Relaxed surfaces of Sr2PdO3 (Pmm2)

Miller indices refer to the conventional cell with roughly a = 3.9 Å, b = 12.9 Å, c = 3.5 Å. A slab's termination, or an adsorbate's site, needn't be the most stable one. Unless it was free, the lattice is the bulk crystal's, which may come from another functional.

A (010) slab (6 O, 2 Pd and 4 Sr atoms), relaxed in r2SCAN+rVV10 with the first 4 atoms held:
12
Lattice="3.5184 0 0 0 3.9489 0 0 0 25.9626" pbc="T T F"
Pd 3.437 0 12.147
O 0.171 1.974 12.172
O 3.243 0 14.192
Sr 1.68 1.974 14.192
Sr 0.02 0 7.723
O 1.768 1.974 7.801
O 3.517 0 10.109
Sr 1.802 1.974 10.284
Pd 3.463 0 16.25
O 0.2 1.974 16.251
Sr 1.82 1.974 18.088
O 0.022 0 18.277

A (110) slab (36 O, 12 Pd and 24 Sr atoms), relaxed in r2SCAN+rVV10:
72
Lattice="7.0368 0 0 0 13.5706 0 0 0 26.7341" pbc="T T F"
O 1.85 12.739 7.603
Pd 3.135 11.378 8.343
O 1.841 6.538 8.374
Pd 0.568 11.412 8.399
Sr 5.293 4.169 8.637
Sr 1.784 4.332 8.726
O 3.583 2.527 8.936
O 6.956 2.507 8.931
O 3.696 9.711 9.228
O 0.022 9.737 9.279
Sr 1.723 0.717 9.479
Sr 5.218 0.692 9.626
Sr 0.167 7.481 9.73
Sr 3.517 7.469 9.729
O 3.554 12.488 9.989
O 6.918 12.527 9.959
O 3.69 5.023 10.322
O 6.98 5.028 10.291
Sr 5.35 10.526 10.709
Pd 3.59 3.087 10.884
Pd 7.001 3.088 10.873
Sr 1.856 10.382 10.866
O 3.3 1.166 11.458
O 6.803 1.183 11.51
O 1.851 7.917 11.565
O 5.359 7.886 11.605
Pd 0.071 12.801 11.962
Pd 3.516 12.784 12.001
Sr 1.881 5.44 12.309
Sr 5.383 5.463 12.271
O 0.098 10.87 12.613
O 3.614 10.859 12.646
O 0.22 3.668 12.809
O 3.675 3.661 12.834
Sr 1.729 1.723 13.334
Sr 5.248 1.725 13.4
Sr 0.091 8.513 13.358
Sr 3.61 8.505 13.376
O 3.739 13.35 13.925
O 0.157 13.357 13.9
O 3.617 6.148 14.121
O 0.096 6.159 14.088
Sr 5.399 11.578 14.425
Sr 1.865 11.555 14.463
Pd 7.034 4.233 14.733
Pd 3.59 4.217 14.772
O 1.841 9.132 15.129
O 3.285 2.264 15.224
O 5.369 9.101 15.169
O 6.818 2.281 15.276
Pd 0.072 0.36 15.85
Pd 3.483 0.359 15.861
Sr 5.375 6.636 15.868
Sr 1.832 6.491 16.025
O 0.172 11.995 16.412
O 3.462 11.99 16.443
O 0.036 4.53 16.745
O 3.4 4.491 16.775
Sr 3.686 9.537 17.004
Sr 7.036 9.549 17.005
Sr 1.7 2.756 17.108
Sr 5.242 2.731 17.256
O 0.178 7.307 17.506
O 3.54 7.281 17.455
O 0.064 0.921 17.798
O 3.438 0.94 17.803
Sr 5.302 12.686 18.008
Sr 1.775 12.849 18.097
Pd 4.087 5.606 18.336
Pd 6.653 5.64 18.391
O 5.359 10.48 18.36
O 5.369 4.279 19.131

A (101) slab (48 O, 16 Pd and 32 Sr atoms), relaxed in r2SCAN+rVV10 with the first 44 atoms held:
96
Lattice="10.578 0 0 0 12.9833 0 0 0 25.9079" pbc="T T F"
O 0.791 0 11.307
O 6.08 0 11.307
Sr 3.305 0 11.453
Sr 8.594 0 11.453
Pd 0.662 2.044 11.452
Pd 5.951 2.044 11.452
Sr 3.227 3.914 11.541
Sr 8.516 3.914 11.541
O 0.61 4.071 11.51
O 5.899 4.071 11.51
Sr 0.591 6.492 11.532
O 3.246 6.492 11.52
Sr 5.88 6.492 11.532
O 8.534 6.492 11.52
O 0.61 8.912 11.51
O 5.899 8.912 11.51
Sr 3.227 9.07 11.541
Sr 8.516 9.07 11.541
Pd 0.662 10.939 11.452
Pd 5.951 10.939 11.452
O 1.968 2.019 12.954
O 7.257 2.019 12.954
O 1.968 10.964 12.954
O 7.257 10.964 12.954
O 3.74 0 13.934
O 9.029 0 13.934
Sr 0.965 0 14.08
Sr 6.254 0 14.08
Pd 3.61 2.044 14.079
Pd 8.899 2.044 14.079
O 3.559 4.071 14.137
O 8.848 4.071 14.137
O 0.905 6.492 14.147
O 6.194 6.492 14.147
O 3.559 8.912 14.137
O 8.848 8.912 14.137
Pd 3.61 10.939 14.079
Pd 8.899 10.939 14.079
Sr 0.886 3.914 14.168
Sr 6.175 3.914 14.168
Sr 3.539 6.492 14.159
Sr 8.828 6.492 14.159
Sr 0.886 9.07 14.168
Sr 6.175 9.07 14.168
O 1.335 2.076 7.883
O 1.335 10.907 7.883
O 8.193 0 8.452
Sr 0.525 0 8.709
Pd 8.396 1.988 8.762
Pd 8.396 10.996 8.762
Sr 5.615 0 8.877
Pd 2.974 2.071 8.905
Sr 0.423 3.966 8.898
O 8.315 4.037 8.904
Sr 5.738 4.068 8.931
Sr 5.738 8.915 8.931
O 8.315 8.947 8.904
Sr 0.423 9.018 8.898
Pd 2.974 10.912 8.905
O 3.081 0 9.004
O 3.057 4.106 9.042
Sr 3.053 6.492 9.002
Sr 8.469 6.492 9.003
O 3.057 8.877 9.042
O 0.448 6.492 9.063
O 5.771 6.492 9.075
O 4.781 2.032 9.839
O 4.781 10.951 9.839
O 9.527 1.986 10.409
O 9.527 10.997 10.409
O 10.211 1.919 15.572
O 10.211 11.064 15.572
O 4.833 2.071 15.657
O 4.833 10.912 15.657
O 6.597 0 16.479
Sr 4.07 0 16.606
O 3.745 6.492 16.597
O 9.054 6.492 16.614
Pd 1.322 1.982 16.686
O 1.239 4.044 16.681
Sr 3.778 4.054 16.718
O 6.452 4.097 16.676
Sr 1.005 6.492 16.674
Sr 6.447 6.492 16.698
O 1.239 8.94 16.681
Sr 3.778 8.93 16.718
O 6.452 8.886 16.676
Pd 1.322 11.001 16.686
Pd 6.566 2.058 16.751
Sr 9.072 3.904 16.798
Sr 9.072 9.079 16.798
Pd 6.566 10.925 16.751
O 1.634 0 16.862
Sr 9.051 0 16.916
O 8.121 2.039 17.874
O 8.121 10.945 17.874

A (111) slab (48 O, 16 Pd and 32 Sr atoms), relaxed in r2SCAN+rVV10 with the first 40 atoms held:
96
Lattice="10.578 0 0 2.3406 13.2464 0 0 0 25.6992" pbc="T T F"
O 4.309 9.94 10.941
O 9.598 9.94 10.941
O 3.246 5.319 11.224
Sr 5.88 5.317 11.235
O 8.534 5.319 11.224
Sr 11.169 5.317 11.235
O 1.968 0.651 11.742
O 7.257 0.651 11.742
O 5.899 7.694 11.693
O 11.188 7.694 11.693
Sr 3.227 7.842 11.756
Sr 8.516 7.842 11.756
Pd 5.951 9.692 12.039
Pd 11.24 9.692 12.039
O 6.08 11.724 12.302
O 11.369 11.724 12.302
Sr 3.305 11.695 12.445
Sr 8.594 11.695 12.445
Pd 3.61 0.453 12.85
Pd 8.899 0.453 12.85
Sr 0.886 2.267 13.308
Sr 6.175 2.267 13.308
O 3.559 2.428 13.308
O 8.848 2.428 13.308
O 1.968 9.419 13.516
O 7.257 9.419 13.516
O 0.905 4.798 13.798
Sr 3.539 4.796 13.81
O 6.194 4.798 13.798
Sr 8.828 4.796 13.81
O 4.917 0.13 14.317
O 10.205 0.13 14.317
O 3.559 7.173 14.268
O 8.848 7.173 14.268
Sr 6.175 7.321 14.33
Sr 11.464 7.321 14.33
Pd 3.61 9.171 14.613
Pd 8.899 9.171 14.613
O 3.74 11.203 14.877
O 9.029 11.203 14.877
Pd 8.774 1.823 7.639
O 8.081 3.521 8.15
Sr 5.442 3.256 8.219
Sr 0.739 3.505 8.189
O 3.026 3.669 8.342
O 6.591 10.385 8.464
O 11.876 10.39 8.475
Sr 8.327 5.847 8.75
O 5.728 5.781 8.831
O 10.976 5.786 8.81
Sr 3.176 5.924 8.784
O 4.367 1.182 9.117
Sr 10.933 8.307 9.149
O 9.517 0.932 9.161
O 8.242 8.175 9.246
Sr 5.643 8.335 9.164
O 2.95 8.237 9.261
Pd 2.89 10.221 9.514
Pd 8.17 10.176 9.513
Sr 5.697 12.237 9.754
Sr 10.866 12.072 9.858
O 3.126 12.184 9.962
O 8.317 12.155 9.972
Pd 0.577 0.906 10.258
Pd 5.88 0.9 10.274
O 0.547 2.917 10.626
Sr 3.226 2.751 10.666
Sr 8.488 2.76 10.718
O 5.883 2.907 10.696
Sr 6.271 11.195 14.891
Sr 11.545 11.252 14.985
Pd 3.599 13.218 15.45
Pd 8.889 13.205 15.47
O 1.155 1.934 15.792
O 6.444 1.945 15.81
Sr 3.783 1.778 15.876
Sr 9.024 1.755 15.89
O 3.74 4.334 16.222
O 9.008 4.332 16.225
O 10.035 8.872 16.24
O 4.857 8.986 16.224
Sr 1.037 4.26 16.268
Sr 6.341 4.266 16.27
O 10.442 12.926 16.638
O 6.396 6.623 16.735
O 11.716 6.574 16.742
Sr 3.763 6.696 16.768
Sr 8.997 6.684 16.806
O 5.056 13.017 16.83
Pd 11.824 8.576 17.112
Pd 6.628 8.592 17.319
Sr 3.731 10.84 17.363
O 12.002 10.499 17.48
Sr 9.579 10.936 17.564
Pd 6.407 11.936 17.818
O 7.27 10.237 18.114
